Relaxed structures from a DFT study of Mo on Si's site in free-standing monolayer MoSi2N4

They can include metastable forms and reference structures, such as a clean host or a free molecule. Learned potentials proposed many of the starting structures, and made any amorphous part.

A slab (Mo37N144Si71, charge -1, net moment 3 μB), relaxed in HSE06:
252
Lattice="17.2989 0 0 -8.6494 14.9813 0 0 0 23" pbc="T T F"
N 1.441 0.832 7.94
N 4.323 0.832 7.931
N 7.206 0.832 7.926
N 10.092 0.832 7.925
N 12.976 0.833 7.934
N 15.856 0.832 7.936
N -0.001 3.329 7.94
N 2.881 3.328 7.937
N 5.763 3.329 7.927
N 8.65 3.329 7.92
N 11.536 3.329 7.927
N 14.419 3.328 7.94
N -1.44 5.823 7.937
N 1.44 5.825 7.931
N 4.323 5.824 7.927
N 7.207 5.826 7.917
N 10.092 5.826 7.917
N 12.977 5.824 7.927
N -2.882 8.321 7.928
N 0 8.321 7.931
N 2.882 8.322 7.926
N 5.766 8.323 7.92
N 8.65 8.324 7.917
N 11.533 8.323 7.92
N -4.326 10.822 7.927
N -1.442 10.82 7.929
N 1.441 10.82 7.928
N 4.325 10.821 7.925
N 7.209 10.823 7.927
N 10.091 10.823 7.927
N -5.768 13.319 7.937
N -2.885 13.318 7.931
N 0 13.317 7.928
N 2.885 13.318 7.93
N 5.767 13.319 7.934
N 8.65 13.32 7.94
Si -0.001 1.664 8.443
Si 2.883 1.663 8.443
Si 5.764 1.664 8.434
Si 8.649 1.664 8.426
Si 11.534 1.664 8.433
Si 14.417 1.664 8.445
Si -1.44 4.161 8.45
Si 1.44 4.162 8.443
Si 4.322 4.16 8.438
Si 7.207 4.161 8.424
Si 10.092 4.161 8.424
Si 12.977 4.161 8.438
Si -2.882 6.657 8.436
Si 0 6.656 8.441
Si 2.882 6.657 8.434
Si 5.766 6.658 8.424
Si 8.65 6.659 8.419
Si 11.534 6.658 8.424
Si -4.324 9.156 8.427
Si -1.441 9.154 8.433
Si 1.441 9.154 8.433
Si 4.324 9.155 8.426
Si 7.208 9.156 8.424
Si 10.091 9.157 8.424
Si -5.767 11.654 8.436
Si -2.884 11.653 8.433
Si 0 11.652 8.432
Si 2.884 11.653 8.432
Si 5.767 11.654 8.433
Si 8.65 11.655 8.438
Si -1.443 14.15 8.433
Si 1.442 14.149 8.432
Si 4.326 14.15 8.439
Si -7.208 14.151 8.45
Si -4.326 14.151 8.441
Si 7.208 14.151 8.445
N 8.65 6.659 10.15
N -0.006 1.661 10.169
N 2.89 1.659 10.172
N 5.764 1.664 10.164
N 8.649 1.664 10.156
N 11.534 1.664 10.163
N 14.415 1.664 10.176
N -1.441 4.163 10.182
N 1.44 4.17 10.172
N 4.321 4.159 10.169
N 7.207 4.163 10.154
N 10.092 4.163 10.154
N 12.979 4.161 10.168
N -2.881 6.656 10.166
N 0 6.655 10.172
N 2.882 6.656 10.164
N 5.767 6.657 10.154
N 11.533 6.658 10.154
N -4.324 9.156 10.157
N -1.441 9.155 10.164
N 1.441 9.154 10.163
N 4.324 9.156 10.156
N 7.209 9.156 10.154
N 10.091 9.156 10.154
N -5.768 11.655 10.166
N -2.883 11.653 10.164
N 0 11.652 10.163
N 2.883 11.653 10.162
N 5.766 11.653 10.163
N 8.651 11.657 10.168
N -7.207 14.149 10.182
N -1.443 14.149 10.163
N 1.442 14.149 10.162
N 7.206 14.149 10.176
N -4.328 14.151 10.172
N 4.326 14.15 10.17
Mo 2.882 0.002 11.416
Mo 5.766 0.001 11.398
Mo 8.649 0.001 11.392
Mo 11.531 0 11.397
Mo 14.415 0 11.411
Mo 1.448 2.501 11.385
Mo 4.325 2.496 11.406
Mo 7.209 2.499 11.386
Mo 10.089 2.499 11.386
Mo 12.972 2.496 11.402
Mo 15.851 2.498 11.411
Mo -2.882 4.995 11.409
Mo 0.001 4.992 11.416
Mo 2.882 4.995 11.406
Mo 5.766 4.994 11.39
Mo 8.65 4.995 11.382
Mo 11.532 4.994 11.389
Mo -4.327 7.491 11.387
Mo -1.442 7.491 11.398
Mo 1.443 7.49 11.398
Mo 4.327 7.491 11.386
Mo 7.209 7.49 11.382
Mo 10.09 7.49 11.383
Mo -5.767 9.986 11.387
Mo -2.883 9.988 11.393
Mo 0 9.988 11.395
Mo 2.883 9.987 11.392
Mo 5.767 9.985 11.386
Mo 8.65 9.987 11.389
Mo -7.207 12.485 11.409
Mo -4.325 12.484 11.398
Mo -1.442 12.485 11.395
Mo 1.441 12.484 11.394
Mo 4.324 12.483 11.397
Mo 7.206 12.483 11.402
Mo 8.647 14.975 11.411
N 0.01 1.671 12.584
N 2.878 1.667 12.648
N 5.779 1.67 12.621
N 8.649 1.669 12.617
N 11.519 1.669 12.621
N 14.405 1.664 12.647
N 1.441 4.156 12.648
N 4.331 4.165 12.633
N 7.212 4.165 12.615
N 10.088 4.165 12.615
N 12.967 4.164 12.628
N -2.893 6.669 12.623
N 0 6.664 12.634
N 2.894 6.667 12.621
N 5.772 6.661 12.615
N 8.65 6.659 12.613
N 11.529 6.66 12.616
N -4.328 9.154 12.618
N -1.442 9.157 12.627
N 1.444 9.157 12.625
N 4.328 9.153 12.617
N 7.209 9.151 12.615
N 10.09 9.151 12.616
N -5.763 11.639 12.623
N 2.882 11.65 12.625
N 5.763 11.638 12.621
N 8.648 11.644 12.628
N -2.882 11.651 12.627
N 0 11.652 12.626
N -4.32 14.147 12.634
N 1.439 14.15 12.625
N 4.319 14.146 12.633
N 7.202 14.14 12.647
N -1.439 14.15 12.625
N -1.44 4.165 12.664
N -7.204 14.149 12.664
Si 7.214 4.165 14.348
Si 10.089 4.165 14.349
Si 5.773 6.662 14.348
Si 8.65 6.659 14.346
Si 11.529 6.659 14.349
Si 7.21 9.152 14.349
Si 10.09 9.152 14.349
Si 14.378 1.639 14.402
Si 2.886 1.669 14.409
Si 5.784 1.668 14.356
Si 8.646 1.667 14.351
Si 11.505 1.666 14.355
Si -1.463 4.219 14.424
Si 1.447 4.162 14.41
Si 4.338 4.169 14.373
Si 12.969 4.161 14.364
Si -2.899 6.684 14.356
Si 0.008 6.664 14.375
Si 2.895 6.672 14.356
Si -4.326 9.155 14.351
Si -1.44 9.159 14.361
Si 1.443 9.157 14.36
Si 4.325 9.152 14.351
Si -5.752 11.626 14.356
Si 2.88 11.649 14.36
Si 5.754 11.628 14.355
Si 8.647 11.648 14.364
Si -2.88 11.652 14.361
Si 0 11.652 14.36
Si -7.169 14.102 14.424
Si -1.439 14.15 14.36
Si 1.437 14.148 14.36
Si 4.315 14.144 14.374
Si 7.167 14.129 14.402
Si -4.316 14.153 14.375
Mo 0.094 1.719 14.493
N 8.652 3.332 14.85
N 7.214 5.83 14.849
N 10.088 5.829 14.85
N 5.77 8.324 14.849
N 8.65 8.319 14.849
N 11.531 8.322 14.85
N 4.375 0.837 14.853
N 7.221 0.833 14.856
N 10.072 0.831 14.856
N 12.906 0.826 14.864
N 5.787 3.335 14.854
N 11.519 3.333 14.854
N 14.395 3.334 14.877
N 2.925 3.353 14.911
N 4.34 5.841 14.854
N 12.965 5.834 14.854
N -1.471 5.896 14.869
N 1.471 5.868 14.853
N -2.89 8.341 14.859
N 0.002 8.336 14.863
N 2.89 8.334 14.856
N -4.313 10.805 14.859
N -1.439 10.822 14.861
N 1.439 10.82 14.86
N 4.314 10.804 14.856
N 7.205 10.806 14.854
N 10.093 10.808 14.854
N -5.721 13.256 14.869
N -2.871 13.312 14.863
N -0.001 13.314 14.86
N 2.868 13.308 14.862
N 5.727 13.261 14.864
N 8.643 13.297 14.876
N 15.641 0.708 14.992
N 1.676 0.672 15.083
N -0.021 3.613 15.083

A slab (Mo37N144Si71, charge -1, net moment 1 μB), relaxed in HSE06:
252
Lattice="17.2989 0 0 -8.6494 14.9813 0 0 0 23" pbc="T T F"
N 1.444 0.831 7.943
N 4.324 0.831 7.945
N 7.207 0.832 7.941
N 10.093 0.832 7.942
N 12.975 0.832 7.947
N 15.855 0.831 7.945
N 0 3.332 7.945
N 2.881 3.328 7.949
N 5.764 3.328 7.941
N 8.65 3.329 7.936
N 11.536 3.329 7.944
N -1.441 5.826 7.947
N 1.44 5.826 7.946
N 4.323 5.824 7.94
N 7.207 5.825 7.931
N 10.092 5.825 7.933
N 12.976 5.823 7.944
N -2.882 8.321 7.942
N 0 8.321 7.946
N 2.882 8.322 7.94
N 5.766 8.323 7.934
N 8.65 8.324 7.931
N 11.533 8.323 7.936
N -4.325 10.82 7.941
N -1.442 10.819 7.943
N 1.442 10.82 7.943
N 4.325 10.821 7.94
N 7.208 10.823 7.94
N 10.091 10.822 7.941
N -5.766 13.317 7.945
N -2.884 13.317 7.945
N 0 13.317 7.943
N 2.885 13.318 7.946
N 5.766 13.318 7.946
N 8.649 13.319 7.949
N 14.418 3.328 7.952
Si 0 1.664 8.443
Si 5.766 1.664 8.448
Si 8.65 1.664 8.443
Si 7.207 4.161 8.439
Si 10.092 4.161 8.441
Si 2.882 6.657 8.447
Si 5.766 6.658 8.438
Si 8.65 6.658 8.435
Si 11.534 6.657 8.441
Si -4.324 9.155 8.443
Si -1.442 9.154 8.448
Si 1.441 9.154 8.447
Si 4.324 9.155 8.44
Si 7.208 9.156 8.438
Si 10.091 9.156 8.439
Si -5.766 11.653 8.448
Si -2.883 11.652 8.447
Si 0 11.652 8.448
Si 2.884 11.653 8.447
Si 5.766 11.654 8.447
Si -1.442 14.149 8.447
Si 1.443 14.149 8.448
Si 2.883 1.663 8.453
Si 11.534 1.664 8.451
Si 14.415 1.663 8.456
Si -1.441 4.162 8.456
Si 1.44 4.162 8.455
Si 4.323 4.16 8.451
Si 12.976 4.16 8.456
Si -2.882 6.657 8.451
Si 0 6.657 8.455
Si 8.649 11.654 8.451
Si -7.207 14.149 8.453
Si -4.325 14.149 8.454
Si 7.207 14.15 8.455
Si 4.326 14.15 8.455
N 0.003 1.663 10.166
N 2.89 1.663 10.184
N 5.765 1.664 10.178
N 8.65 1.664 10.173
N 11.535 1.665 10.181
N 14.408 1.662 10.187
N -1.443 4.169 10.187
N 1.443 4.168 10.187
N 4.321 4.159 10.181
N 7.207 4.162 10.169
N 10.093 4.162 10.171
N 12.978 4.159 10.187
N -2.882 6.656 10.181
N -0.001 6.654 10.186
N 2.881 6.657 10.177
N 5.766 6.657 10.168
N 8.65 6.658 10.165
N 11.533 6.656 10.171
N -4.324 9.155 10.173
N -1.441 9.154 10.179
N 1.44 9.155 10.178
N 4.323 9.156 10.17
N 7.209 9.156 10.168
N 10.09 9.156 10.169
N -5.766 11.654 10.178
N -2.883 11.653 10.178
N 0 11.652 10.178
N 2.883 11.653 10.178
N 5.766 11.654 10.178
N 8.649 11.656 10.181
N -7.203 14.144 10.184
N -1.442 14.149 10.178
N 1.443 14.149 10.179
N 7.203 14.145 10.187
N -4.327 14.15 10.185
N 4.328 14.151 10.186
Mo 2.882 0 11.426
Mo 5.767 0 11.412
Mo 8.65 0.001 11.408
Mo 11.533 0.001 11.413
Mo 14.417 0.002 11.43
Mo 1.457 2.502 11.404
Mo 4.326 2.495 11.418
Mo 7.209 2.498 11.402
Mo 10.09 2.499 11.403
Mo 12.974 2.495 11.424
Mo 15.846 2.503 11.399
Mo -2.882 4.995 11.424
Mo -0.001 4.991 11.43
Mo 2.883 4.996 11.418
Mo 5.767 4.994 11.402
Mo 8.649 4.995 11.398
Mo 11.532 4.994 11.407
Mo -1.443 7.49 11.413
Mo 1.442 7.491 11.412
Mo 4.327 7.491 11.4
Mo 7.209 7.49 11.397
Mo 10.09 7.49 11.398
Mo 12.972 7.491 11.403
Mo -2.884 9.987 11.408
Mo 0 9.987 11.41
Mo 2.883 9.988 11.407
Mo 5.767 9.985 11.4
Mo 8.649 9.987 11.402
Mo 11.532 9.986 11.402
Mo -7.206 12.484 11.418
Mo -4.325 12.484 11.412
Mo -1.442 12.484 11.41
Mo 1.442 12.485 11.41
Mo 4.325 12.484 11.412
Mo 7.206 12.483 11.418
Mo 8.653 14.965 11.404
N 0.01 1.659 12.539
N 5.778 1.668 12.637
N 8.649 1.668 12.633
N 11.521 1.669 12.639
N 4.332 4.165 12.641
N 7.21 4.165 12.63
N 10.086 4.165 12.632
N -2.893 6.667 12.639
N 0 6.662 12.648
N 2.894 6.669 12.635
N 5.77 6.66 12.629
N 8.648 6.659 12.628
N 11.527 6.661 12.632
N -4.328 9.154 12.633
N -1.443 9.157 12.641
N 1.443 9.157 12.64
N 4.328 9.153 12.631
N 7.209 9.151 12.629
N 10.089 9.152 12.63
N -5.764 11.641 12.637
N 5.763 11.638 12.635
N 8.65 11.644 12.641
N -2.883 11.65 12.64
N 0 11.652 12.641
N 2.882 11.65 12.64
N -4.321 14.147 12.647
N -1.44 14.149 12.64
N 1.439 14.15 12.641
N 4.322 14.147 12.648
N 2.886 1.663 12.667
N 14.419 1.667 12.671
N -1.442 4.157 12.671
N 1.444 4.164 12.669
N 12.968 4.165 12.651
N -7.206 14.147 12.667
N 7.207 14.145 12.669
Si 2.902 1.643 14.434
Mo -0.088 1.716 14.381
Si 5.785 1.665 14.371
Si 8.65 1.666 14.368
Si 11.517 1.667 14.375
Si 14.422 1.672 14.443
Si -1.445 4.153 14.443
Si 1.466 4.218 14.433
Si 4.33 4.162 14.377
Si 7.209 4.164 14.364
Si 10.084 4.165 14.366
Si 12.96 4.17 14.393
Si -2.893 6.671 14.375
Si -0.008 6.662 14.39
Si 2.899 6.685 14.369
Si 5.77 6.659 14.363
Si 8.648 6.659 14.361
Si 11.526 6.663 14.366
Si -4.326 9.154 14.368
Si -1.444 9.157 14.376
Si 1.44 9.158 14.376
Si 4.326 9.155 14.364
Si 7.209 9.151 14.363
Si 10.089 9.153 14.364
Si -5.757 11.635 14.371
Si 5.751 11.625 14.369
Si 8.652 11.647 14.377
Si -2.881 11.65 14.375
Si -0.001 11.653 14.375
Si 2.88 11.652 14.376
Si -7.18 14.144 14.434
Si -4.318 14.145 14.388
Si -1.439 14.148 14.375
Si 1.439 14.15 14.376
Si 7.172 14.1 14.433
Si 4.318 14.154 14.39
N 4.38 0.827 14.878
N 7.221 0.831 14.872
N 10.077 0.832 14.873
N 12.926 0.836 14.874
N 2.906 3.338 14.892
N 5.778 3.333 14.868
N 8.646 3.332 14.866
N 11.51 3.334 14.872
N 14.37 3.356 14.937
N 4.334 5.835 14.866
N 7.21 5.828 14.864
N 10.085 5.83 14.865
N 12.959 5.843 14.872
N -1.469 5.867 14.874
N 1.473 5.896 14.879
N -2.89 8.335 14.873
N -0.002 8.336 14.877
N 2.891 8.341 14.872
N 5.768 8.322 14.863
N 8.649 8.32 14.864
N 11.528 8.325 14.866
N -4.317 10.808 14.872
N -1.44 10.821 14.875
N 1.438 10.822 14.875
N 4.313 10.804 14.872
N 7.205 10.807 14.866
N 10.094 10.808 14.868
N -5.734 13.271 14.878
N -2.872 13.31 14.876
N -0.001 13.315 14.875
N 2.871 13.312 14.877
N 5.721 13.255 14.879
N 8.653 13.292 14.892
N 1.622 0.728 15.055
N 15.643 0.671 15.069
N 0.032 3.596 15.068

A slab (Mo37N144Si71, charge -2, net moment 4 μB), relaxed in r2SCAN+rVV10:
252
Lattice="17.3378 0 0 -8.6689 15.015 0 0 0 23" pbc="T T F"
N 1.445 0.834 7.891
N 4.331 0.834 7.885
N 7.222 0.834 7.876
N 10.115 0.834 7.876
N 13.005 0.834 7.885
N 15.892 0.834 7.892
N -0.001 3.337 7.891
N 2.885 3.334 7.891
N 5.775 3.336 7.876
N 8.669 3.336 7.868
N 11.562 3.336 7.878
N 14.451 3.334 7.893
N -1.444 5.837 7.886
N 1.442 5.837 7.885
N 4.331 5.837 7.876
N 7.223 5.839 7.863
N 10.115 5.839 7.865
N 13.006 5.836 7.879
N -2.889 8.34 7.878
N -0.001 8.339 7.883
N 2.888 8.34 7.876
N 5.778 8.343 7.868
N 8.669 8.343 7.865
N 11.559 8.342 7.871
N -4.336 10.846 7.878
N -1.446 10.844 7.88
N 1.444 10.844 7.879
N 4.334 10.846 7.876
N 7.225 10.848 7.878
N 10.112 10.848 7.879
N -5.781 13.349 7.886
N -2.893 13.348 7.883
N -0.001 13.347 7.879
N 2.891 13.348 7.882
N 5.779 13.349 7.885
N 8.668 13.351 7.893
Si -0.001 1.668 8.403
Si 2.886 1.667 8.408
Si 5.775 1.667 8.39
Si 8.668 1.667 8.381
Si 11.561 1.667 8.392
Si 14.449 1.667 8.409
Si -1.444 4.17 8.408
Si 1.442 4.169 8.408
Si 4.33 4.169 8.394
Si 7.222 4.17 8.377
Si 10.115 4.17 8.378
Si 13.007 4.168 8.398
Si -2.888 6.671 8.393
Si -0.001 6.67 8.4
Si 2.886 6.671 8.39
Si 5.777 6.673 8.376
Si 8.669 6.674 8.372
Si 11.56 6.672 8.38
Si -4.335 9.176 8.384
Si -1.445 9.174 8.391
Si 1.444 9.174 8.389
Si 4.333 9.176 8.381
Si 7.224 9.178 8.378
Si 10.113 9.178 8.38
Si -5.781 11.682 8.393
Si -2.892 11.679 8.391
Si -0.001 11.678 8.39
Si 2.89 11.679 8.39
Si 5.779 11.682 8.391
Si 8.668 11.683 8.398
Si -7.225 14.183 8.408
Si -4.338 14.182 8.4
Si -1.447 14.181 8.389
Si 1.446 14.181 8.39
Si 4.336 14.182 8.4
Si 7.223 14.183 8.408
N 0.001 1.669 10.123
N 2.891 1.664 10.134
N 5.775 1.667 10.117
N 8.668 1.666 10.108
N 11.561 1.668 10.118
N 14.443 1.662 10.134
N -1.443 4.177 10.133
N 1.441 4.175 10.134
N 4.329 4.168 10.121
N 7.222 4.171 10.103
N 10.115 4.172 10.105
N 13.009 4.167 10.125
N -2.888 6.67 10.12
N -0.001 6.67 10.127
N 2.886 6.671 10.117
N 5.779 6.672 10.103
N 8.669 6.674 10.099
N 11.559 6.672 10.107
N -4.333 9.177 10.111
N -1.445 9.175 10.118
N 1.443 9.175 10.117
N 4.332 9.177 10.108
N 7.226 9.177 10.105
N 10.112 9.178 10.107
N -5.781 11.682 10.12
N -2.891 11.679 10.118
N -0.001 11.678 10.118
N 2.888 11.679 10.117
N 5.78 11.682 10.118
N 8.668 11.685 10.125
N -7.218 14.18 10.133
N -4.338 14.182 10.127
N -1.447 14.18 10.117
N 1.445 14.18 10.117
N 4.337 14.182 10.127
N 7.216 14.18 10.134
Mo 8.668 5.006 11.346
Mo 7.225 7.507 11.346
Mo 10.112 7.507 11.347
Mo 2.886 0.001 11.387
Mo 5.778 0 11.366
Mo 8.668 0 11.359
Mo 11.558 0.001 11.366
Mo 14.449 0.001 11.389
Mo 17.336 -0.001 11.369
Mo 1.445 2.503 11.376
Mo 4.333 2.501 11.374
Mo 7.225 2.504 11.35
Mo 10.112 2.505 11.351
Mo 13.004 2.499 11.378
Mo 15.891 2.502 11.369
Mo -2.887 5.004 11.378
Mo -0.001 5.002 11.387
Mo 2.887 5.005 11.373
Mo 5.778 5.005 11.353
Mo 11.559 5.005 11.357
Mo -1.446 7.507 11.367
Mo 1.444 7.507 11.366
Mo 4.336 7.508 11.35
Mo 13.001 7.507 11.354
Mo -2.89 10.01 11.361
Mo -0.001 10.01 11.364
Mo 2.889 10.01 11.359
Mo 5.78 10.008 11.351
Mo 8.668 10.011 11.357
Mo 11.557 10.009 11.354
Mo -7.224 12.516 11.378
Mo -4.336 12.513 11.368
Mo -1.446 12.512 11.364
Mo 1.444 12.512 11.363
Mo 4.334 12.512 11.366
Mo 7.222 12.515 11.378
N -0.004 1.666 12.579
N 2.891 1.669 12.64
N 5.795 1.675 12.6
N 8.668 1.673 12.595
N 11.54 1.675 12.6
N 14.451 1.668 12.643
N -1.444 4.164 12.638
N 1.446 4.172 12.639
N 4.342 4.176 12.608
N 7.227 4.175 12.592
N 10.107 4.175 12.593
N 12.996 4.175 12.616
N -2.901 6.682 12.604
N 0 6.679 12.617
N 2.903 6.684 12.6
N 5.784 6.675 12.592
N 8.668 6.673 12.59
N 11.552 6.676 12.594
N -4.339 9.174 12.599
N -1.447 9.178 12.608
N 1.446 9.177 12.607
N 4.338 9.173 12.595
N 7.224 9.169 12.593
N 10.112 9.17 12.594
N -5.778 11.664 12.604
N -2.889 11.676 12.608
N -0.001 11.678 12.608
N 2.888 11.676 12.607
N 5.775 11.66 12.6
N 8.668 11.67 12.616
N -7.23 14.185 12.638
N -4.33 14.179 12.617
N -1.443 14.181 12.608
N 1.441 14.181 12.607
N 4.328 14.177 12.617
N 7.225 14.184 12.643
Si 5.805 1.67 14.334
Si 8.669 1.67 14.329
Si 11.534 1.671 14.335
Si 4.339 4.174 14.345
Si 7.226 4.174 14.324
Si 10.108 4.175 14.326
Si -2.898 6.684 14.34
Si 2.904 6.696 14.333
Si 5.783 6.674 14.324
Si 8.668 6.674 14.321
Si 11.554 6.676 14.327
Si -4.336 9.175 14.332
Si -1.446 9.176 14.343
Si 1.443 9.177 14.342
Si 4.335 9.175 14.328
Si 7.224 9.17 14.325
Si 10.114 9.171 14.327
Si -5.775 11.667 14.34
Si -2.891 11.678 14.343
Si -0.001 11.678 14.342
Si 2.888 11.679 14.343
Si 5.769 11.655 14.335
Si -1.445 14.179 14.342
Si 1.444 14.18 14.343
Si 2.919 1.657 14.403
Si 14.439 1.67 14.414
Si -1.432 4.155 14.407
Si 1.45 4.203 14.403
Si 12.994 4.177 14.357
Si -0.004 6.668 14.36
Si 8.67 11.668 14.356
Si -7.231 14.201 14.407
Si -4.341 14.181 14.36
Si 4.34 14.185 14.362
Si 7.22 14.172 14.414
Mo -0.093 1.617 14.54
N 4.41 0.834 14.843
N 7.243 0.833 14.838
N 10.093 0.834 14.838
N 12.929 0.838 14.837
N 5.796 3.343 14.833
N 8.666 3.341 14.829
N 11.534 3.344 14.835
N 7.228 5.842 14.827
N 10.107 5.843 14.828
N -1.475 5.882 14.84
N 1.482 5.906 14.842
N 4.348 5.851 14.833
N 12.987 5.856 14.838
N 5.781 8.338 14.829
N 8.669 8.335 14.828
N 11.555 8.34 14.832
N -2.898 8.354 14.84
N -0.002 8.353 14.846
N 2.898 8.359 14.838
N -4.328 10.831 14.84
N -1.444 10.845 14.844
N 1.442 10.845 14.844
N 4.323 10.826 14.838
N 7.218 10.82 14.835
N 10.119 10.822 14.838
N -5.758 13.3 14.84
N -2.881 13.34 14.846
N -0.001 13.344 14.844
N 2.879 13.341 14.846
N 5.745 13.28 14.837
N 2.921 3.355 14.868
N 14.403 3.366 14.901
N 8.671 13.294 14.9
N 15.561 0.642 15.137
N 1.72 0.708 15.072
N 0.029 3.64 15.072
